Relaxed surfaces of Ba2Pd5Ge4 (Cmce)

Miller indices refer to the conventional cell with roughly a = 10.9 Å, b = 14.2 Å, c = 5.9 Å. A slab's termination, or an adsorbate's site, needn't be the most stable one. Unless it was free, the lattice is the bulk crystal's, which may come from another functional.

A (100) slab with Ba2 beyond the crystal's formula (10 Ba, 16 Ge and 20 Pd atoms), relaxed in r2SCAN:
46
Lattice="5.8937 0 0 0 14.2273 0 0 0 26.8919" pbc="T T F"
Ba 5.584 4.968 8.066
Ba 0.302 9.233 8.059
Pd 2.95 7.117 8.181
Ba 3.034 14.067 8.347
Ge 5.539 1.738 9.699
Ge 0.351 12.487 9.694
Ge 2.576 5.324 9.782
Ge 3.316 8.916 9.775
Pd 1.495 3.187 10.576
Pd 4.394 11.048 10.58
Pd 4.412 3.89 10.722
Pd 1.48 10.348 10.709
Pd 4.417 6.774 10.764
Pd 1.478 7.467 10.764
Pd 1.405 0.356 10.875
Pd 4.509 13.872 10.928
Ge 3.307 1.795 11.592
Ge 0.377 5.328 11.558
Ge 5.518 8.914 11.563
Ge 2.583 12.428 11.616
Pd 2.947 0 13.446
Ba 0.2 2.109 13.436
Ba 3.149 5.093 13.448
Pd 0 7.114 13.446
Ba 2.744 9.134 13.444
Ba 5.693 12.118 13.456
Ge 3.311 1.8 15.276
Ge 0.375 5.314 15.329
Ge 5.517 8.899 15.334
Ge 2.587 12.433 15.3
Pd 1.385 0.355 15.964
Pd 4.488 13.871 16.017
Pd 4.415 6.76 16.128
Pd 1.477 7.453 16.128
Pd 4.414 3.879 16.183
Pd 1.482 10.338 16.17
Pd 1.499 3.179 16.312
Pd 4.398 11.04 16.316
Ge 2.577 5.311 17.117
Ge 3.318 8.903 17.11
Ge 5.543 1.74 17.198
Ge 0.354 12.489 17.193
Ba 2.86 0.161 18.545
Pd 2.943 7.11 18.711
Ba 5.592 4.994 18.832
Ba 0.31 9.259 18.826

A (100) slab with Ba4Ge4Pd3 beyond the crystal's formula (10 Ba, 16 Ge and 18 Pd atoms), relaxed in r2SCAN:
44
Lattice="5.8937 0 0 0 14.2273 0 0 0 26.8919" pbc="T T F"
Ba 2.607 2.383 8.117
Ba 3.294 11.82 8.126
Ba 5.819 6.972 8.366
Ge 5.476 1.82 9.671
Ge 2.588 5.374 9.739
Ge 3.306 8.84 9.737
Ge 0.42 12.415 9.677
Pd 1.445 0.361 10.489
Pd 4.448 13.872 10.488
Pd 4.428 3.919 10.643
Pd 1.467 10.308 10.632
Pd 1.423 3.205 10.767
Pd 4.473 11.026 10.776
Pd 1.544 7.462 10.908
Pd 4.331 6.759 10.951
Ge 3.304 1.701 11.484
Ge 2.589 12.532 11.481
Ge 0.358 5.301 11.639
Ge 5.537 8.916 11.613
Pd 2.947 0 13.446
Ba 0.189 1.951 13.445
Pd 0 7.114 13.446
Ba 2.75 9.244 13.434
Ba 5.705 12.277 13.447
Ba 3.143 4.983 13.458
Ge 0.357 5.311 15.279
Ge 5.536 8.927 15.253
Ge 3.305 1.695 15.411
Ge 2.59 12.526 15.407
Pd 1.563 7.469 15.941
Pd 4.35 6.765 15.984
Pd 1.421 3.202 16.116
Pd 4.471 11.022 16.125
Pd 1.466 10.309 16.248
Pd 4.427 3.919 16.26
Pd 1.446 0.355 16.404
Pd 4.449 13.867 16.403
Ge 5.474 1.812 17.215
Ge 2.588 5.387 17.155
Ge 3.306 8.853 17.153
Ge 0.417 12.408 17.221
Ba 0.075 7.255 18.526
Ba 2.599 2.407 18.766
Ba 3.287 11.845 18.775

A (100) slab with Ba2Ge4Pd3 beyond the crystal's formula (8 Ba, 16 Ge and 18 Pd atoms), relaxed in r2SCAN:
42
Lattice="5.8937 0 0 0 14.2273 0 0 0 26.8919" pbc="T T F"
Ba 2.715 0.427 8.379
Ba 5.662 6.687 8.379
Ge 5.511 1.754 9.769
Ge 2.564 5.359 9.769
Ge 3.321 8.854 9.783
Ge 0.374 12.487 9.783
Pd 1.494 3.196 10.58
Pd 4.441 3.917 10.58
Pd 1.443 10.308 10.594
Pd 4.389 11.033 10.594
Pd 1.507 7.464 10.854
Pd 4.454 13.877 10.854
Pd 1.375 0.37 10.996
Pd 4.322 6.744 10.996
Ge 5.512 8.927 11.527
Ge 2.566 12.414 11.527
Ge 3.32 1.846 11.589
Ge 0.373 5.268 11.589
Pd 2.947 0 13.446
Pd 0 7.114 13.446
Ba 2.734 9.217 13.42
Ba 5.681 12.125 13.42
Ba 0.212 2.103 13.472
Ba 3.159 5.011 13.472
Ge 5.521 8.959 15.303
Ge 2.574 12.382 15.303
Ge 3.328 1.813 15.365
Ge 0.381 5.3 15.365
Pd 1.572 7.484 15.896
Pd 4.518 13.857 15.896
Pd 1.439 0.35 16.037
Pd 4.386 6.764 16.037
Pd 1.504 3.195 16.298
Pd 4.451 3.919 16.298
Pd 1.453 10.31 16.312
Pd 4.4 11.031 16.312
Ge 5.52 1.74 17.109
Ge 2.573 5.374 17.109
Ge 3.329 8.868 17.123
Ge 0.382 12.473 17.123
Ba 0.232 7.54 18.513
Ba 3.179 13.801 18.513

A (100) slab with Ba8Ge4Pd3 beyond the crystal's formula (22 Ba, 32 Ge and 38 Pd atoms), relaxed in r2SCAN:
92
Lattice="11.7873 0 0 0 14.2273 0 0 0 26.8919" pbc="T T F"
Ba 11.727 4.935 8.041
Ba 5.952 9.296 8.04
Ba 5.318 4.976 8.093
Ba 0.577 9.253 8.093
Ba 8.462 2.039 8.156
Ba 9.219 12.189 8.155
Ba 2.94 0.011 8.287
Pd 2.947 7.114 8.269
Ge 11.445 1.77 9.544
Ge 8.435 5.273 9.496
Ge 9.246 8.953 9.494
Ge 6.236 12.458 9.542
Ge 5.461 1.802 9.759
Ge 0.432 12.425 9.76
Ge 2.556 5.32 9.924
Ge 3.338 8.907 9.925
Pd 10.272 6.757 10.384
Pd 7.409 7.47 10.384
Pd 7.361 0.323 10.605
Pd 1.476 3.171 10.597
Pd 10.23 3.877 10.639
Pd 7.451 10.349 10.638
Pd 4.418 11.056 10.596
Pd 10.319 13.904 10.606
Pd 1.335 0.357 10.82
Pd 7.303 3.22 10.763
Pd 4.41 3.913 10.847
Pd 4.421 6.789 10.822
Pd 1.471 7.438 10.821
Pd 1.484 10.314 10.847
Pd 10.378 11.007 10.761
Pd 4.557 13.87 10.814
Ge 0.248 5.336 11.546
Ge 6.336 5.417 11.513
Ge 11.344 8.811 11.512
Ge 5.645 8.891 11.546
Ge 9.193 1.748 11.553
Ge 3.276 1.755 11.586
Ge 2.619 12.472 11.585
Ge 8.487 12.48 11.552
Pd 8.841 -0.001 13.438
Ba 0.181 2.051 13.417
Ba 9.029 5.113 13.394
Pd 0 7.114 13.446
Pd 5.894 7.114 13.446
Ba 8.652 9.116 13.393
Ba 5.712 12.176 13.415
Pd 2.947 0.001 13.454
Ba 6.075 2.051 13.477
Ba 3.136 5.111 13.498
Ba 2.758 9.114 13.498
Ba 11.606 12.176 13.475
Ge 3.3 1.747 15.34
Ge 9.169 1.756 15.307
Ge 6.142 5.336 15.346
Ge 11.539 8.892 15.345
Ge 2.594 12.48 15.339
Ge 8.511 12.472 15.306
Ge 0.443 5.417 15.379
Ge 5.451 8.811 15.379
Pd 10.303 3.913 16.045
Pd 7.378 10.314 16.045
Pd 7.231 0.358 16.078
Pd 1.41 3.22 16.131
Pd 10.316 6.789 16.071
Pd 7.366 7.438 16.07
Pd 4.485 11.008 16.129
Pd 10.452 13.87 16.072
Pd 1.468 0.323 16.286
Pd 7.369 3.171 16.296
Pd 4.336 3.878 16.254
Pd 1.558 10.35 16.253
Pd 10.311 11.057 16.295
Pd 4.426 13.904 16.286
Pd 4.378 6.757 16.508
Pd 1.516 7.47 16.507
Ge 8.45 5.321 16.967
Ge 9.232 8.907 16.968
Ge 11.355 1.802 17.132
Ge 6.326 12.425 17.132
Ge 0.342 12.457 17.347
Ge 5.551 1.77 17.35
Ge 2.541 5.274 17.398
Ge 3.353 8.954 17.395
Pd 8.841 7.113 18.622
Ba 8.847 14.217 18.605
Ba 2.568 2.039 18.737
Ba 3.325 12.189 18.736
Ba 11.21 4.974 18.799
Ba 6.47 9.251 18.799
Ba 5.835 4.932 18.852
Ba 0.06 9.293 18.851

A (100) slab with Ba8Ge4Pd beyond the crystal's formula (22 Ba, 32 Ge and 36 Pd atoms), relaxed in r2SCAN:
90
Lattice="5.8937 0 0 0 28.4547 0 0 0 26.8919" pbc="T T F"
Ba 2.532 2.113 8.075
Ba 5.477 5.277 8.141
Ba 0.341 9.67 8.078
Ba 5.548 18.785 8.079
Ba 0.415 23.177 8.137
Ba 3.361 26.342 8.076
Ba 2.952 14.223 8.39
Ge 5.444 1.89 9.622
Ge 3.342 8.899 9.612
Ge 2.551 19.555 9.611
Ge 0.448 26.565 9.621
Ge 2.483 5.24 9.706
Ge 0.341 12.52 9.749
Ge 3.411 23.215 9.704
Ge 5.548 15.936 9.752
Pd 1.41 0.331 10.415
Pd 4.483 28.124 10.415
Pd 1.448 7.445 10.462
Pd 4.444 21.01 10.465
Pd 4.306 6.756 10.593
Pd 4.39 11.032 10.608
Pd 1.506 17.418 10.599
Pd 1.587 21.699 10.591
Pd 1.525 10.303 10.75
Pd 1.358 3.204 10.807
Pd 4.32 3.885 10.793
Pd 4.367 18.154 10.753
Pd 1.574 24.57 10.791
Pd 4.535 25.252 10.806
Pd 4.491 13.879 10.965
Pd 1.402 14.575 10.962
Ge 0.386 19.621 11.445
Ge 3.244 1.661 11.499
Ge 5.51 8.833 11.451
Ge 2.647 26.795 11.5
Ge 0.289 5.411 11.581
Ge 2.578 12.399 11.637
Ge 3.316 16.055 11.638
Ge 5.605 23.048 11.577
Pd 2.947 0 13.446
Ba 0.141 1.948 13.446
Ba 3.082 5.104 13.447
Pd 5.854 7.182 13.449
Ba 2.738 9.04 13.446
Ba 5.682 12.056 13.447
Pd 2.947 14.227 13.446
Ba 0.211 16.398 13.444
Ba 3.156 19.415 13.446
Pd 0.04 21.272 13.443
Ba 2.811 23.351 13.445
Ba 5.753 26.507 13.446
Ge 0.288 5.407 15.314
Ge 2.578 12.4 15.254
Ge 3.315 16.056 15.254
Ge 5.605 23.044 15.311
Ge 3.246 1.66 15.392
Ge 5.507 8.834 15.447
Ge 0.383 19.622 15.441
Ge 2.649 26.794 15.393
Pd 4.491 13.88 15.93
Pd 1.403 14.575 15.927
Pd 1.359 3.202 16.085
Pd 4.319 3.884 16.101
Pd 1.527 10.3 16.139
Pd 4.369 18.152 16.142
Pd 1.573 24.569 16.099
Pd 4.536 25.251 16.085
Pd 4.306 6.756 16.301
Pd 4.387 11.036 16.293
Pd 1.504 17.423 16.284
Pd 1.587 21.698 16.299
Pd 1.449 7.444 16.427
Pd 4.446 21.009 16.43
Pd 1.411 0.331 16.476
Pd 4.484 28.124 16.477
Ge 0.345 12.518 17.14
Ge 5.553 15.935 17.143
Ge 2.483 5.24 17.188
Ge 3.411 23.215 17.186
Ge 5.445 1.89 17.271
Ge 3.343 8.899 17.281
Ge 2.551 19.556 17.279
Ge 0.45 26.565 17.27
Ba 2.942 14.232 18.502
Ba 2.533 2.113 18.816
Ba 5.478 5.278 18.755
Ba 0.346 9.67 18.813
Ba 5.553 18.785 18.814
Ba 0.416 23.178 18.751
Ba 3.362 26.342 18.817

A (100) slab with Ba2 beyond the crystal's formula (18 Ba, 32 Ge and 40 Pd atoms), relaxed in r2SCAN:
90
Lattice="11.7873 0 0 0 14.2273 0 0 0 26.8919" pbc="T T F"
Ba 5.547 4.979 8.076
Ba 11.477 4.981 8.065
Ba 0.349 9.233 8.076
Ba 6.185 9.214 8.069
Pd 2.952 7.115 8.184
Pd 8.853 7.13 8.172
Ba 9.1 13.777 8.394
Ge 5.506 1.77 9.795
Ge 11.359 1.776 9.778
Ge 2.56 5.346 9.811
Ge 8.455 5.34 9.776
Ge 3.332 8.888 9.811
Ge 9.225 8.927 9.768
Ge 0.381 12.462 9.785
Ge 6.309 12.458 9.776
Pd 1.464 3.22 10.614
Pd 7.369 3.204 10.628
Pd 4.436 11.013 10.617
Pd 10.292 11.047 10.643
Pd 1.412 0.367 10.703
Pd 10.289 3.914 10.734
Pd 1.502 10.331 10.75
Pd 7.393 10.341 10.738
Pd 4.472 13.866 10.704
Pd 7.307 0.361 10.828
Pd 4.392 3.903 10.762
Pd 4.414 6.768 10.787
Pd 10.305 6.785 10.758
Pd 1.482 7.475 10.792
Pd 7.381 7.47 10.758
Pd 10.423 13.882 10.998
Ge 3.296 1.748 11.461
Ge 2.595 12.475 11.452
Ge 9.164 1.794 11.616
Ge 0.359 5.345 11.568
Ge 6.27 5.337 11.571
Ge 5.536 8.9 11.576
Ge 11.415 8.911 11.583
Ge 8.499 12.446 11.683
Pd 2.95 14.224 13.34
Ba 0.191 2.065 13.387
Ba 9.028 5.088 13.436
Pd 0 7.114 13.446
Pd 5.894 7.114 13.446
Ba 8.649 9.147 13.441
Ba 5.665 12.185 13.412
Ba 6.122 2.042 13.48
Ba 3.139 5.081 13.45
Ba 2.76 9.14 13.456
Ba 11.597 12.162 13.505
Pd 8.837 0.004 13.552
Ge 3.288 1.782 15.208
Ge 0.373 5.316 15.309
Ge 6.251 5.327 15.316
Ge 5.517 8.89 15.321
Ge 11.428 8.882 15.324
Ge 2.624 12.433 15.276
Ge 9.192 1.753 15.44
Ge 8.492 12.48 15.431
Pd 1.364 0.345 15.894
Pd 10.285 3.896 16.142
Pd 4.407 6.757 16.134
Pd 10.305 6.752 16.1
Pd 1.482 7.442 16.134
Pd 7.374 7.459 16.105
Pd 7.395 10.324 16.13
Pd 4.48 13.866 16.064
Pd 7.315 0.362 16.187
Pd 1.495 3.18 16.249
Pd 4.395 3.886 16.154
Pd 1.499 10.313 16.158
Pd 10.375 13.861 16.188
Pd 7.352 3.214 16.275
Pd 4.418 11.023 16.264
Pd 10.323 11.007 16.278
Ge 5.479 1.77 17.115
Ge 11.407 1.765 17.107
Ge 2.562 5.301 17.124
Ge 8.455 5.339 17.081
Ge 3.333 8.888 17.116
Ge 9.227 8.881 17.081
Ge 0.428 12.451 17.114
Ge 6.281 12.457 17.097
Ba 2.687 0.45 18.498
Pd 2.934 7.097 18.72
Pd 8.836 7.113 18.708
Ba 5.602 5.014 18.823
Ba 11.439 4.994 18.816
Ba 0.311 9.247 18.827
Ba 6.24 9.249 18.816

A (100) slab with Ba6Pd2 beyond the crystal's formula (22 Ba, 32 Ge and 42 Pd atoms), relaxed in r2SCAN:
96
Lattice="5.8937 0 0 0 28.4547 0 0 0 26.8919" pbc="T T F"
Ba 2.653 1.997 8.024
Ba 0.315 9.498 8.015
Ba 5.577 18.957 8.016
Ba 3.241 26.457 8.024
Pd 0 0 8.127
Ba 5.607 5.407 8.066
Pd 2.865 7.13 8.144
Pd 3.029 21.325 8.144
Ba 0.286 23.047 8.065
Ba 2.945 14.232 8.364
Ge 5.529 1.827 9.709
Ge 2.576 5.302 9.747
Ge 3.304 8.918 9.727
Ge 0.333 12.523 9.687
Ge 5.562 15.931 9.686
Ge 2.59 19.537 9.728
Ge 3.318 23.154 9.747
Ge 0.365 26.628 9.709
Pd 4.375 11.062 10.548
Pd 1.519 17.393 10.547
Pd 1.462 0.337 10.693
Pd 1.445 3.232 10.708
Pd 4.409 3.897 10.694
Pd 1.436 7.463 10.709
Pd 1.481 10.351 10.708
Pd 4.412 18.104 10.71
Pd 4.457 20.991 10.709
Pd 1.485 24.558 10.694
Pd 4.449 25.224 10.708
Pd 4.432 28.118 10.693
Pd 4.366 6.782 10.766
Pd 1.528 21.673 10.765
Pd 4.493 13.877 10.933
Pd 1.4 14.578 10.934
Ge 5.495 8.927 11.513
Ge 0.399 19.528 11.513
Ge 3.294 1.762 11.574
Ge 0.333 5.36 11.627
Ge 2.575 12.421 11.622
Ge 3.319 16.033 11.623
Ge 5.56 23.095 11.626
Ge 2.6 26.693 11.574
Pd 2.947 0 13.446
Ba 0.185 2.021 13.446
Ba 3.127 5.05 13.446
Pd 5.847 7.187 13.446
Ba 2.731 9.103 13.445
Ba 5.683 12.087 13.446
Pd 2.947 14.227 13.446
Ba 0.211 16.367 13.446
Ba 3.163 19.352 13.446
Pd 0.047 21.267 13.445
Ba 2.767 23.405 13.446
Ba 5.709 26.434 13.446
Ge 3.294 1.762 15.317
Ge 0.334 5.36 15.266
Ge 2.575 12.422 15.269
Ge 3.319 16.033 15.27
Ge 5.56 23.095 15.264
Ge 2.6 26.693 15.317
Ge 5.495 8.927 15.379
Ge 0.399 19.528 15.378
Pd 4.494 13.876 15.957
Pd 1.4 14.578 15.958
Pd 4.366 6.782 16.127
Pd 1.528 21.672 16.126
Pd 1.462 0.336 16.199
Pd 1.445 3.231 16.184
Pd 4.409 3.896 16.198
Pd 1.436 7.463 16.183
Pd 1.482 10.351 16.182
Pd 4.412 18.104 16.184
Pd 4.458 20.992 16.183
Pd 1.485 24.558 16.198
Pd 4.449 25.223 16.184
Pd 4.432 28.118 16.198
Pd 4.375 11.062 16.345
Pd 1.518 17.393 16.344
Ge 2.576 5.301 17.145
Ge 3.318 23.153 17.145
Ge 5.529 1.827 17.183
Ge 3.304 8.918 17.164
Ge 0.332 12.523 17.205
Ge 5.561 15.931 17.205
Ge 2.59 19.537 17.164
Ge 0.365 26.627 17.182
Ba 2.949 14.222 18.528
Pd 2.864 7.129 18.748
Pd 3.029 21.325 18.748
Pd 0 0 18.765
Ba 5.607 5.407 18.827
Ba 0.287 23.047 18.826
Ba 2.653 1.998 18.868
Ba 0.316 9.498 18.876
Ba 5.578 18.956 18.877
Ba 3.241 26.458 18.868

A (100) slab with Ba6Ge4Pd3 beyond the crystal's formula (12 Ba, 16 Ge and 18 Pd atoms), relaxed in r2SCAN:
46
Lattice="5.8937 0 0 0 14.2273 0 0 0 26.8919" pbc="T T F"
Ba 2.531 2.058 8.099
Ba 5.478 5.056 8.099
Ba 0.416 9.171 8.099
Ba 3.363 12.17 8.099
Ge 5.452 1.869 9.636
Ge 2.505 5.244 9.636
Ge 3.388 8.983 9.636
Ge 0.441 12.358 9.636
Pd 1.417 0.328 10.48
Pd 4.364 6.786 10.48
Pd 1.529 7.442 10.48
Pd 4.476 13.9 10.48
Pd 1.37 3.212 10.79
Pd 4.317 3.902 10.79
Pd 1.577 10.325 10.79
Pd 4.523 11.016 10.79
Ge 3.255 1.692 11.527
Ge 0.308 5.422 11.527
Ge 5.586 8.806 11.527
Ge 2.639 12.535 11.527
Pd 2.947 0 13.446
Ba 0.155 1.971 13.446
Ba 3.102 5.143 13.446
Pd 0 7.114 13.446
Ba 2.792 9.085 13.446
Ba 5.739 12.256 13.446
Ge 3.255 1.692 15.364
Ge 0.308 5.422 15.364
Ge 5.586 8.806 15.364
Ge 2.639 12.535 15.364
Pd 1.37 3.212 16.101
Pd 4.317 3.902 16.101
Pd 1.577 10.325 16.101
Pd 4.523 11.016 16.101
Pd 1.417 0.328 16.411
Pd 4.364 6.786 16.411
Pd 1.529 7.442 16.411
Pd 4.476 13.9 16.411
Ge 5.452 1.869 17.256
Ge 2.505 5.244 17.256
Ge 3.388 8.983 17.256
Ge 0.441 12.358 17.256
Ba 2.531 2.058 18.793
Ba 5.478 5.056 18.793
Ba 0.416 9.171 18.793
Ba 3.363 12.17 18.793

A (100) slab with Ba10Ge4Pd3 beyond the crystal's formula (24 Ba, 32 Ge and 38 Pd atoms), relaxed in r2SCAN:
94
Lattice="5.8937 0 0 0 28.4547 0 0 0 26.8919" pbc="T T F"
Ba 5.481 5.037 8.021
Ba 0.412 9.19 8.021
Ba 2.532 2.009 8.052
Ba 3.361 12.218 8.052
Ba 2.601 16.378 8.102
Ba 5.582 19.408 8.14
Ba 0.312 23.274 8.14
Ba 3.292 26.304 8.102
Pd 2.947 21.341 8.228
Ge 5.443 1.866 9.597
Ge 2.502 5.233 9.555
Ge 3.392 8.994 9.555
Ge 0.451 12.362 9.597
Ge 5.496 16.099 9.608
Ge 0.398 26.583 9.608
Ge 2.575 19.516 9.826
Ge 3.319 23.166 9.826
Pd 1.395 0.332 10.436
Pd 4.362 6.786 10.377
Pd 1.532 7.441 10.377
Pd 4.499 13.896 10.436
Pd 1.451 14.55 10.424
Pd 4.442 28.132 10.424
Pd 1.364 3.213 10.732
Pd 4.316 3.9 10.713
Pd 1.578 10.328 10.713
Pd 4.53 11.014 10.732
Pd 1.419 17.415 10.795
Pd 4.369 18.097 10.831
Pd 4.405 21.015 10.814
Pd 1.488 21.667 10.814
Pd 1.525 24.585 10.831
Pd 4.475 25.267 10.795
Ge 0.306 5.436 11.445
Ge 5.588 8.792 11.445
Ge 3.236 1.691 11.5
Ge 2.657 12.537 11.5
Ge 3.286 15.88 11.522
Ge 2.607 26.802 11.522
Ge 0.341 19.546 11.674
Ge 5.553 23.136 11.674
Ba 3.112 5.118 13.346
Ba 2.782 9.11 13.346
Pd 2.947 0 13.446
Ba 0.158 1.972 13.42
Pd 0 7.114 13.396
Ba 5.736 12.256 13.42
Pd 2.947 14.227 13.446
Ba 0.158 16.199 13.472
Ba 3.112 19.345 13.546
Pd 0 21.341 13.496
Ba 2.782 23.337 13.546
Ba 5.736 26.483 13.472
Ge 0.341 5.319 15.218
Ge 5.553 8.909 15.218
Ge 3.286 1.652 15.37
Ge 2.607 12.575 15.37
Ge 3.236 15.918 15.391
Ge 0.306 19.663 15.447
Ge 5.588 23.019 15.447
Ge 2.657 26.764 15.391
Pd 1.419 3.188 16.097
Pd 4.369 3.87 16.06
Pd 4.405 6.787 16.078
Pd 1.488 7.44 16.078
Pd 1.525 10.358 16.06
Pd 4.475 11.039 16.097
Pd 1.364 17.441 16.16
Pd 4.316 18.127 16.179
Pd 1.578 24.555 16.179
Pd 4.53 25.241 16.16
Pd 1.451 0.322 16.468
Pd 4.442 13.905 16.468
Pd 1.395 14.559 16.456
Pd 4.362 21.014 16.515
Pd 1.532 21.668 16.515
Pd 4.499 28.123 16.456
Ge 2.575 5.288 17.066
Ge 3.319 8.939 17.066
Ge 5.496 1.872 17.284
Ge 0.398 12.355 17.284
Ge 5.443 16.093 17.295
Ge 2.502 19.46 17.337
Ge 3.392 23.222 17.337
Ge 0.451 26.589 17.295
Pd 2.947 7.114 18.664
Ba 2.601 2.15 18.79
Ba 5.582 5.181 18.752
Ba 0.312 9.046 18.752
Ba 3.292 12.077 18.79
Ba 2.532 16.236 18.84
Ba 3.361 26.446 18.84
Ba 5.481 19.264 18.871
Ba 0.412 23.418 18.871

A (100) slab with Ba4 beyond the crystal's formula (12 Ba, 16 Ge and 20 Pd atoms), relaxed in r2SCAN:
48
Lattice="5.8937 0 0 0 14.2273 0 0 0 26.8919" pbc="T T F"
Ba 2.599 2.095 8.054
Ba 5.576 5.173 8.071
Ba 0.317 9.054 8.071
Ba 3.294 12.133 8.054
Pd 2.947 7.114 8.168
Ge 5.488 1.869 9.563
Ge 0.406 12.358 9.563
Ge 2.569 5.279 9.751
Ge 3.325 8.948 9.751
Pd 1.426 0.324 10.383
Pd 4.468 13.904 10.383
Pd 1.412 3.187 10.738
Pd 4.403 6.788 10.747
Pd 1.491 7.44 10.747
Pd 4.482 11.041 10.738
Pd 4.367 3.864 10.755
Pd 1.526 10.364 10.755
Ge 3.263 1.649 11.499
Ge 2.631 12.579 11.499
Ge 0.34 5.322 11.599
Ge 5.554 8.906 11.599
Pd 2.947 0 13.446
Ba 0.162 1.972 13.446
Ba 3.125 5.083 13.446
Pd 0 7.114 13.446
Ba 2.769 9.144 13.446
Ba 5.731 12.256 13.446
Ge 0.34 5.322 15.293
Ge 5.554 8.906 15.293
Ge 3.263 1.649 15.393
Ge 2.631 12.579 15.393
Pd 4.367 3.864 16.137
Pd 4.403 6.788 16.145
Pd 1.491 7.44 16.145
Pd 1.526 10.364 16.137
Pd 1.412 3.187 16.154
Pd 4.482 11.041 16.154
Pd 1.426 0.324 16.509
Pd 4.468 13.904 16.509
Ge 2.569 5.279 17.141
Ge 3.325 8.948 17.141
Ge 5.488 1.869 17.329
Ge 0.406 12.358 17.329
Pd 2.947 7.114 18.724
Ba 2.599 2.095 18.837
Ba 5.576 5.173 18.82
Ba 0.317 9.054 18.82
Ba 3.294 12.133 18.837

A (100) slab (8 Ba, 16 Ge and 20 Pd atoms), relaxed in r2SCAN:
44
Lattice="5.8937 0 0 0 14.2273 0 0 0 26.8919" pbc="T T F"
Ba 2.606 2.14 8.076
Ba 3.288 12.087 8.076
Pd 0 0 8.206
Ge 5.501 1.782 9.814
Ge 0.393 12.445 9.814
Ge 2.528 5.338 9.854
Ge 3.365 8.889 9.854
Pd 4.41 3.899 10.656
Pd 4.37 6.75 10.742
Pd 1.524 7.478 10.742
Pd 1.483 10.328 10.656
Pd 1.462 0.355 10.779
Pd 1.447 3.213 10.766
Pd 4.447 11.014 10.766
Pd 4.432 13.872 10.779
Ge 0.333 5.366 11.534
Ge 5.561 8.862 11.534
Ge 3.315 1.773 11.58
Ge 2.579 12.454 11.58
Pd 2.947 0 13.446
Ba 0.196 2.061 13.446
Ba 3.165 5.123 13.446
Pd 0 7.114 13.446
Ba 2.729 9.104 13.446
Ba 5.698 12.166 13.446
Ge 3.315 1.773 15.312
Ge 2.579 12.454 15.312
Ge 0.333 5.366 15.358
Ge 5.561 8.862 15.358
Pd 1.462 0.355 16.113
Pd 1.447 3.213 16.126
Pd 4.447 11.014 16.126
Pd 4.432 13.872 16.113
Pd 4.41 3.899 16.235
Pd 4.37 6.75 16.15
Pd 1.524 7.478 16.15
Pd 1.483 10.328 16.235
Ge 2.528 5.338 17.038
Ge 3.365 8.889 17.038
Ge 5.501 1.782 17.078
Ge 0.393 12.445 17.078
Pd 0 0 18.686
Ba 2.606 2.14 18.816
Ba 3.288 12.087 18.816

A (100) slab with Ba8Pd2 beyond the crystal's formula (24 Ba, 32 Ge and 42 Pd atoms), relaxed in r2SCAN:
98
Lattice="5.8937 0 0 0 28.4547 0 0 0 26.8919" pbc="T T F"
Ba 2.671 1.963 8.032
Ba 5.625 5.168 8.038
Ba 3.304 12.144 8.044
Ba 2.59 16.311 8.044
Ba 0.269 23.286 8.038
Ba 3.223 26.492 8.032
Pd 0 0 8.124
Pd 2.997 7.148 8.142
Ba 0.335 9.067 8.061
Ba 5.558 19.388 8.061
Pd 2.897 21.307 8.142
Ge 0.414 12.36 9.547
Ge 5.48 16.095 9.547
Ge 5.545 1.829 9.71
Ge 2.613 5.315 9.715
Ge 3.349 8.973 9.741
Ge 2.545 19.482 9.741
Ge 3.28 23.14 9.715
Ge 0.348 26.626 9.71
Pd 4.472 13.905 10.373
Pd 1.422 14.55 10.373
Pd 1.467 0.335 10.693
Pd 1.473 3.232 10.701
Pd 4.425 3.905 10.708
Pd 4.445 6.811 10.718
Pd 1.526 7.471 10.721
Pd 4.499 11.05 10.736
Pd 1.395 17.405 10.736
Pd 4.368 20.984 10.721
Pd 1.449 21.644 10.718
Pd 1.469 24.55 10.708
Pd 4.421 25.222 10.701
Pd 4.426 28.12 10.693
Pd 1.549 10.381 10.751
Pd 4.345 18.074 10.751
Ge 2.64 12.587 11.494
Ge 3.253 15.868 11.494
Ge 3.309 1.766 11.581
Ge 0.383 5.366 11.584
Ge 5.584 8.92 11.597
Ge 0.309 19.535 11.597
Ge 5.51 23.089 11.584
Ge 2.585 26.689 11.581
Pd 2.947 0 13.446
Ba 0.205 2.033 13.446
Ba 3.166 5.088 13.446
Pd 0.023 7.131 13.446
Ba 2.796 9.149 13.446
Ba 5.745 12.258 13.446
Pd 2.947 14.227 13.446
Ba 0.148 16.196 13.446
Ba 3.098 19.305 13.446
Pd 5.871 21.324 13.446
Ba 2.728 23.366 13.446
Ba 5.689 26.421 13.446
Ge 3.309 1.766 15.311
Ge 0.383 5.366 15.308
Ge 5.584 8.92 15.295
Ge 0.309 19.535 15.295
Ge 5.51 23.089 15.308
Ge 2.585 26.689 15.311
Ge 2.64 12.587 15.398
Ge 3.253 15.868 15.398
Pd 1.549 10.381 16.141
Pd 4.345 18.074 16.141
Pd 1.467 0.335 16.199
Pd 1.473 3.232 16.191
Pd 4.425 3.905 16.184
Pd 4.445 6.811 16.174
Pd 1.526 7.471 16.171
Pd 4.499 11.05 16.155
Pd 1.395 17.405 16.155
Pd 4.368 20.984 16.171
Pd 1.449 21.644 16.174
Pd 1.469 24.55 16.184
Pd 4.421 25.222 16.191
Pd 4.426 28.12 16.199
Pd 4.472 13.905 16.519
Pd 1.422 14.55 16.519
Ge 5.545 1.829 17.181
Ge 2.613 5.315 17.177
Ge 3.349 8.973 17.151
Ge 2.545 19.482 17.151
Ge 3.28 23.14 17.177
Ge 0.348 26.626 17.181
Ge 0.414 12.36 17.345
Ge 5.48 16.095 17.345
Pd 0 0 18.767
Pd 2.997 7.148 18.75
Ba 0.335 9.067 18.831
Ba 3.304 12.144 18.848
Ba 2.59 16.311 18.848
Ba 5.558 19.388 18.831
Pd 2.897 21.307 18.75
Ba 2.671 1.963 18.86
Ba 5.625 5.168 18.853
Ba 0.269 23.286 18.853
Ba 3.223 26.492 18.86
